Relaxed point defects in Ag3Cu3P2S8 (P1)

Each is one defect in a periodic cell, named by the atoms that it adds and removes. Nearby atoms may have rearranged, and its site needn't be the most stable one. Unless it was free, the lattice is the bulk crystal's, which may come from another functional.

One interstitial Ni atom (Ag12Cu12NiP8S32, charge +2), loosely relaxed in HSE06:
65
Lattice="6.2548 -6.305 7.7088 -6.1573 6.4214 7.7005 -6.2678 -6.3091 7.7062" pbc="T T T"
S -0.842 -1.176 2.183
P -0.081 -0.187 3.817
S -0.843 -0.966 5.545
Ag 0.115 -3.303 5.609
Cu -3.11 -0.875 5.874
S -3.715 -3.163 6.003
S 2.555 -3.18 6.022
S -3.766 3.201 5.967
P -3.219 -4.065 7.74
S -3.694 0.334 7.728
P -3.121 2.309 7.699
S -3.722 -6.062 7.752
S 2.53 -6.048 7.835
P 3.148 -4.069 7.757
S -1.119 -3.916 7.831
Ag -6.161 0.201 7.836
Ni -0.872 -5.56 9.183
S -3.922 3.263 9.336
S -3.949 -3.091 9.377
S 2.382 -3.079 9.391
Cu -3.169 -7.302 9.619
Cu -6.223 -3.236 9.648
Cu 0.128 -3.056 9.607
Cu -3.14 -0.868 9.631
Cu -6.186 3.096 9.597
Cu 3.122 -7.314 9.708
S -7.092 -1.096 9.798
S -0.844 -1.018 9.839
S -0.873 -7.531 10.066
S -0.73 -4.697 11.18
S -6.936 -4.561 11.38
P -6.367 -0.131 11.441
S -6.906 1.83 11.375
Ag -3.189 1.919 11.417
Ag -3.307 -4.38 11.527
Ag 3.069 -4.413 11.495
P -0.077 -0.051 11.487
S -4.292 -6.722 11.568
S -4.31 -0.363 11.55
S 1.982 -6.736 11.655
P -0.051 -6.6 11.725
S -7.228 -0.982 13.093
S -0.883 -0.851 13.178
Ag 0.024 -3.213 13.266
Ag 0.058 -9.674 13.431
S -0.863 -7.237 13.428
Ag -6.117 -3.324 13.356
Cu -9.509 -0.82 13.507
Cu -3.182 -0.739 13.543
Cu -3.201 -7.194 13.554
S -3.693 -3.047 13.688
Ag -5.82 0.28 14.577
Ag -6.268 -6.095 15.395
S -3.752 -5.961 15.413
P -3.107 -4.01 15.396
S -1.074 -3.868 15.432
Ag 0.097 0.068 15.404
S -1.095 -10.344 15.545
S -7.366 -3.806 15.458
S -3.886 -3.043 17.04
Cu -3.133 -7.159 17.289
Cu -6.135 -3.234 17.278
S -6.912 -4.408 19.088
Ag -3.178 -4.368 19.126
S -4.303 -6.627 19.229

One interstitial Ni atom (Ag12Cu12NiP8S32, charge +1, atomic moments summing to 0.9 μB), relaxed in HSE06:
65
Lattice="6.2548 -6.305 7.7088 -6.1573 6.4214 7.7005 -6.2678 -6.3091 7.7062" pbc="T T T"
S -0.851 -1.174 2.13
P -0.058 -0.207 3.767
S -0.802 -1.063 5.468
Ag 0.058 -3.512 5.849
Cu -3.054 -0.872 5.825
S -3.617 -3.157 6.022
S 2.507 -3.118 5.984
S -3.69 3.198 5.961
Ag 0.04 0.022 7.613
Ag 6.121 -6.242 7.712
S -3.881 -6.048 7.656
S 2.5 -6.009 7.744
P 3.113 -4.035 7.703
S -3.759 0.267 7.663
P -3.127 2.228 7.682
P -3.211 -4.119 7.766
S -1.14 -4.118 8.005
S -3.947 3.17 9.312
Cu -3.265 -7.385 9.448
S -3.963 -3.138 9.396
S 2.347 -3.069 9.352
S -1.022 -7.594 9.535
Cu 3.11 -7.274 9.594
Cu -6.243 -3.247 9.641
Cu -3.167 -0.916 9.574
Cu -6.214 3.09 9.606
Cu 0.088 -3.051 9.699
Ni -0.791 -5.531 9.816
S -7.096 -1.092 9.8
S -0.862 -0.997 9.822
S -4.27 -6.732 11.445
S -6.88 -4.562 11.41
Ag 3.142 -4.341 11.44
P -6.346 -0.101 11.43
S -6.894 1.856 11.418
Ag -3.145 -4.43 11.526
S -4.296 -0.322 11.497
P -0.082 -0.014 11.455
Ag -3.141 1.964 11.468
S 2.055 -6.657 11.584
P 0.071 -6.229 11.637
S -0.532 -4.249 11.67
S -0.884 -7.288 13.065
S -7.176 -0.974 13.081
S -0.965 -0.72 13.152
Ag 0.188 -9.644 13.398
Cu -3.191 -7.131 13.443
Ag -6.128 -3.278 13.432
Cu -9.442 -0.792 13.471
Cu -3.278 -0.752 13.51
S -3.67 -3.064 13.677
Ag 0.169 -2.734 13.896
Ag -6.112 -0.08 15.119
Ag -0.001 -6.369 15.311
S -3.741 -5.987 15.368
P -3.113 -4.024 15.396
S -1.124 -10.208 15.481
S -1.079 -4.068 15.521
S -7.364 -4.024 15.468
S -3.894 -3.039 17.027
Cu -6.162 -3.189 17.232
Cu -3.14 -7.167 17.27
S -6.866 -4.362 19.06
Ag -3.164 -4.388 19.102
S -4.312 -6.641 19.212

One interstitial Ni atom (Ag12Cu12NiP8S32), loosely relaxed in HSE06:
65
Lattice="6.2548 -6.305 7.7088 -6.1573 6.4214 7.7005 -6.2678 -6.3091 7.7062" pbc="T T T"
S -0.861 -1.172 2.141
P -0.081 -0.188 3.776
S -0.856 -1.024 5.472
Cu -3.148 -0.873 5.793
Ag 0.028 -3.45 5.861
S -3.69 -3.163 5.996
S 2.498 -3.154 5.972
S -3.673 3.195 5.956
Ag 0.043 0.03 7.628
Ag 6.182 -6.274 7.723
S -3.841 -6.076 7.685
S 2.511 -6.036 7.733
P -3.218 -4.121 7.733
P 3.108 -4.062 7.696
S -3.74 0.281 7.684
P -3.11 2.243 7.678
S -1.184 -4.071 7.991
S 2.358 -3.083 9.34
S -3.901 3.23 9.299
S -3.994 -3.139 9.361
Cu -3.153 -7.3 9.547
Cu 3.095 -7.279 9.615
Cu -6.261 -3.24 9.626
Cu -3.149 -0.945 9.585
Cu -6.17 3.118 9.597
S -0.902 -7.582 9.691
Cu 0.115 -3.096 9.794
S -7.083 -1.078 9.814
S -0.841 -1.023 9.818
Ni -0.898 -5.419 9.873
S -6.942 -4.556 11.39
Ag 3.048 -4.456 11.429
P -0.075 -0.021 11.444
S -6.855 1.869 11.414
Ag -3.13 1.976 11.427
S -4.295 -6.676 11.48
S 1.956 -6.745 11.545
P -0.076 -6.365 11.466
Ag -3.042 -4.403 11.462
S -4.284 -0.313 11.505
P -6.337 -0.093 11.454
S -0.486 -4.257 11.706
S -0.931 -7.26 13.093
S -7.14 -0.926 13.133
S -0.943 -0.696 13.162
Ag 0.09 -9.595 13.375
Cu -3.21 -7.172 13.446
Ag -6.125 -3.258 13.366
Cu -9.434 -0.814 13.476
Cu -3.248 -0.787 13.505
S -3.667 -3.09 13.675
Ag 0.162 -2.78 13.84
Ag -6.116 0.02 15.2
Ag 0.019 -6.364 15.276
S -3.729 -5.997 15.375
S -7.35 -4.008 15.427
P -3.096 -4.035 15.394
S -1.13 -10.253 15.475
S -1.066 -4.065 15.533
S -3.869 -3.061 17.028
Cu -6.11 -3.254 17.179
Cu -3.128 -7.185 17.281
S -6.856 -4.374 19.026
Ag -3.134 -4.366 19.138
S -4.297 -6.624 19.214

One interstitial Ni atom (Ag12Cu12NiP8S32, charge -1, atomic moments summing to 0.7 μB), loosely relaxed in HSE06:
65
Lattice="6.2548 -6.305 7.7088 -6.1573 6.4214 7.7005 -6.2678 -6.3091 7.7062" pbc="T T T"
S -0.888 -1.19 2.201
P -0.107 -0.204 3.835
S -0.882 -1.012 5.53
Ag 0.148 -3.38 5.669
Cu -3.202 -0.912 5.879
S -3.735 3.098 5.907
S -3.729 -3.183 5.982
S 2.576 -3.15 6.023
S -3.736 -6.145 7.649
S 2.542 -6.119 7.694
P -3.138 -4.144 7.715
P 3.125 -4.147 7.716
S -1.076 -4.019 7.734
Ag -0.071 0.114 7.693
P -3.115 2.256 7.658
Ag 0.031 -6.294 7.776
S -3.655 0.278 7.792
Ag -6.203 -6.29 7.871
Ag -6.168 -0.035 7.906
S -3.931 3.319 9.222
S 2.293 -3.235 9.362
Cu 3.072 -7.272 9.629
Cu -3.137 -7.223 9.578
Cu 0.024 -3.372 9.603
Cu -6.299 -3.222 9.617
S -4.047 -2.886 9.622
Cu -6.176 3.103 9.581
Cu -2.827 -0.851 9.783
S -0.868 -7.521 9.901
S -7.407 -1.153 9.9
S -0.63 -1.157 9.87
Ni -5.179 -1.165 10.566
Ag -3.139 2.223 11.311
S -6.932 -4.57 11.428
S -0.723 -4.591 11.374
Ag 3.079 -4.528 11.443
Ag -3.289 -4.437 11.436
S -6.965 1.897 11.379
S -4.318 -6.773 11.535
P -0.116 -6.522 11.532
P -6.598 -0.085 11.523
P 0.037 -0.127 11.527
S 1.932 -6.784 11.578
S -3.769 -0.1 11.718
S -0.864 -7.266 13.273
Ag -6.107 -3.117 13.304
S -0.601 -0.92 13.285
S -7.213 -0.825 13.308
Ag 0.067 -9.647 13.42
Ag 0.042 -3.375 13.384
Cu -3.143 -7.149 13.492
Cu -9.492 -0.956 13.469
Cu -2.864 -0.944 13.553
S -3.646 -3.1 13.688
S -3.815 -5.994 15.348
P -3.121 -4.056 15.408
S -7.351 -3.873 15.429
S -1.107 -10.346 15.52
S -1.084 -4.041 15.512
S -3.917 -3.062 17.018
Cu -3.43 -7.311 17.157
Cu -6.188 -3.264 17.295
S -6.834 -4.5 19.103
S -4.181 -6.612 19.207
Ag -3.225 -4.261 19.17

One interstitial Ni atom (Ag12Cu12NiP8S32, charge -2), relaxed in HSE06:
65
Lattice="6.2548 -6.305 7.7088 -6.1573 6.4214 7.7005 -6.2678 -6.3091 7.7062" pbc="T T T"
S -0.899 -1.229 2.162
P -0.145 -0.262 3.812
S -0.907 -1.095 5.501
Ag 0.107 -3.482 5.688
Cu -3.217 -0.998 5.817
S -3.725 -3.266 5.875
S -3.73 3.098 5.915
S 2.525 -3.07 6.14
S 2.553 -6.125 7.648
Ag 0.027 -0.002 7.631
P -3.111 2.216 7.647
S -3.788 -6.083 7.715
P -3.219 -4.051 7.731
S -3.696 0.234 7.718
Ag -6.263 -6.305 7.769
S -1.141 -4.062 7.768
P 3.127 -4.14 7.766
Ag -6.207 0.003 7.817
S -3.916 3.303 9.185
S 2.274 -3.24 9.405
Cu -6.164 3.083 9.537
Cu 3.049 -7.372 9.551
Cu -3.118 -7.198 9.585
Cu -0.013 -3.302 9.572
Cu -3.015 -0.802 9.695
S -0.844 -7.505 9.838
Cu -6.234 -3.102 9.83
S -7.35 -1.102 9.844
S -3.997 -2.885 9.919
S -0.737 -1.127 9.854
S -6.788 1.788 11.329
Ag -3.165 -4.762 11.427
S -0.655 -4.599 11.367
S -4.361 -6.948 11.532
S 1.956 -6.783 11.525
P -0.084 -6.538 11.489
S -6.938 -4.629 11.463
Ag 3.074 -4.509 11.463
P -6.448 -0.222 11.483
P -0.026 -0.124 11.499
S -3.741 0.343 11.506
Ag -2.913 2.72 11.455
Ni -4.752 -1.493 11.562
S -3.83 -2.874 13.058
S -0.868 -7.307 13.205
S -0.711 -0.926 13.238
S -7.373 -0.792 13.23
Cu -2.991 -0.735 13.334
Ag 0.017 -3.36 13.42
Ag -6.249 -3.034 13.421
Ag 0.059 -9.693 13.543
Cu -3.137 -7.028 13.478
Cu -9.63 -0.888 13.534
Ag -6.118 0.101 15.311
S -3.769 -6.018 15.397
P -3.19 -3.992 15.352
S -7.337 -4.011 15.455
S -1.117 -4.035 15.506
S -1.113 -10.329 15.649
S -3.885 -3.142 17.129
Cu -3.345 -7.289 17.242
Cu -6.161 -3.227 17.267
S -6.779 -4.464 19.116
Ag -3.039 -4.381 19.147
S -4.25 -6.658 19.223

One interstitial Ni atom (Ag12Cu12NiP8S32, charge -3, atomic moments summing to 0.9 μB), loosely relaxed in HSE06:
65
Lattice="6.2548 -6.305 7.7088 -6.1573 6.4214 7.7005 -6.2678 -6.3091 7.7062" pbc="T T T"
S -0.9 -1.242 2.17
P -0.146 -0.275 3.821
S -0.906 -1.148 5.49
Ag 0.104 -3.588 5.633
Cu -3.221 -1.021 5.834
S -3.716 -3.283 5.877
S -3.746 3.071 5.882
S 2.48 -3.056 6.192
Ag -0.008 -0.028 7.606
P -3.139 2.216 7.628
S -3.771 -6.102 7.706
S 2.515 -6.127 7.69
P -3.212 -4.057 7.747
S -3.718 0.232 7.714
Ag -6.233 -6.315 7.811
S -1.123 -4.078 7.757
P 3.088 -4.143 7.791
Ag -6.225 -0.027 7.854
S -3.957 3.323 9.132
S 2.259 -3.266 9.45
Cu 3.046 -7.382 9.574
Cu -3.112 -7.217 9.589
Cu -0.034 -3.29 9.57
Cu -6.188 3.046 9.558
Cu -3.019 -0.714 9.702
S -0.839 -7.496 9.818
Cu -6.311 -3.196 9.758
S -7.41 -1.162 9.79
S -0.742 -1.115 9.862
S -4.113 -2.768 10.005
S -6.824 1.714 11.296
Ag -3.207 -4.693 11.366
S -0.684 -4.605 11.355
P -6.442 -0.319 11.421
Ag -2.862 2.928 11.434
S -4.353 -6.925 11.534
S 1.939 -6.793 11.54
P -0.102 -6.54 11.481
S -6.91 -4.637 11.501
Ag 3.109 -4.541 11.469
P -0.016 -0.101 11.501
Ni -4.548 -1.353 11.628
S -3.474 0.527 11.575
S -3.792 -2.804 13.088
S -0.887 -7.303 13.198
S -7.423 -0.868 13.168
S -0.652 -0.916 13.258
Ag -0.007 -3.369 13.401
Cu -2.927 -0.667 13.418
Cu -3.149 -7.028 13.488
Ag -6.186 -3.039 13.506
Cu -9.656 -0.909 13.526
Ag 0.071 -9.669 13.571
Ag -6.143 0.077 15.155
P -3.188 -4.003 15.349
S -3.805 -6.02 15.397
S -1.112 -4.051 15.498
S -7.365 -4.036 15.464
S -1.144 -10.372 15.623
S -3.879 -3.148 17.125
Cu -3.38 -7.31 17.225
Cu -6.156 -3.215 17.237
S -6.678 -4.424 19.122
S -4.252 -6.683 19.208
Ag -3.05 -4.406 19.153

One interstitial Ni atom (Ag12Cu12NiP8S32, charge -4), relaxed in HSE06:
65
Lattice="6.2548 -6.305 7.7088 -6.1573 6.4214 7.7005 -6.2678 -6.3091 7.7062" pbc="T T T"
S -0.884 -1.097 2.186
P -0.057 0.095 3.777
S -0.907 -0.923 5.428
Ag 0.177 -3.206 5.643
Cu -3.168 -1.003 5.758
S -3.755 -3.277 5.866
S -3.831 3.131 5.921
S 2.598 -3.105 6.256
Ag 0.045 0.043 7.533
P -3.158 2.194 7.607
S 2.559 -6.168 7.698
S -3.742 -6.096 7.706
P -3.211 -4.053 7.715
S -1.132 -3.99 7.69
S -3.688 0.188 7.676
Ag -6.229 -6.288 7.825
P 3.117 -4.176 7.857
Ag -6.179 0.117 7.858
S -3.914 3.265 9.115
S 2.204 -3.232 9.444
Cu 3.109 -7.42 9.576
Cu -3.006 -7.097 9.57
Cu -0.091 -3.372 9.603
Cu -6.163 3.219 9.575
Cu -3.01 -0.851 9.684
S -0.723 -7.539 9.766
S -0.708 -1.14 9.827
S -7.333 -1.017 9.837
Cu -6.277 -3.074 9.984
S -4.019 -2.933 10.021
S -0.788 -4.711 11.34
S -7.399 -4.437 11.439
S -6.712 1.843 11.367
Ag -9.216 1.97 11.448
S 1.971 -6.849 11.496
P -0.067 -6.611 11.471
Ag -3.483 -5.033 11.463
Ag 2.684 -4.493 11.539
P -6.42 -0.177 11.493
P -0.032 -0.143 11.488
S -3.657 0.335 11.509
Ag -2.951 2.756 11.485
S -3.889 -7.584 11.559
Ni -4.74 -1.475 11.59
S -3.836 -2.924 13.062
S -0.679 -0.939 13.245
S -7.348 -0.77 13.23
S -0.7 -7.349 13.256
Ag -0.09 -3.435 13.33
Ag -6.291 -3.114 13.271
Cu -2.978 -0.77 13.362
Cu -2.964 -6.967 13.484
Cu -9.61 -0.878 13.504
Ag 0.017 -9.828 13.566
Ag -6.1 0.194 15.269
S -3.73 -6.04 15.369
S -7.375 -3.981 15.397
P -3.188 -4.011 15.351
S -1.122 -3.951 15.528
S -1.117 -10.315 15.734
S -3.898 -3.185 17.121
Cu -3.341 -7.301 17.246
Cu -6.181 -3.307 17.258
S -6.833 -4.496 19.102
S -4.246 -6.62 19.21
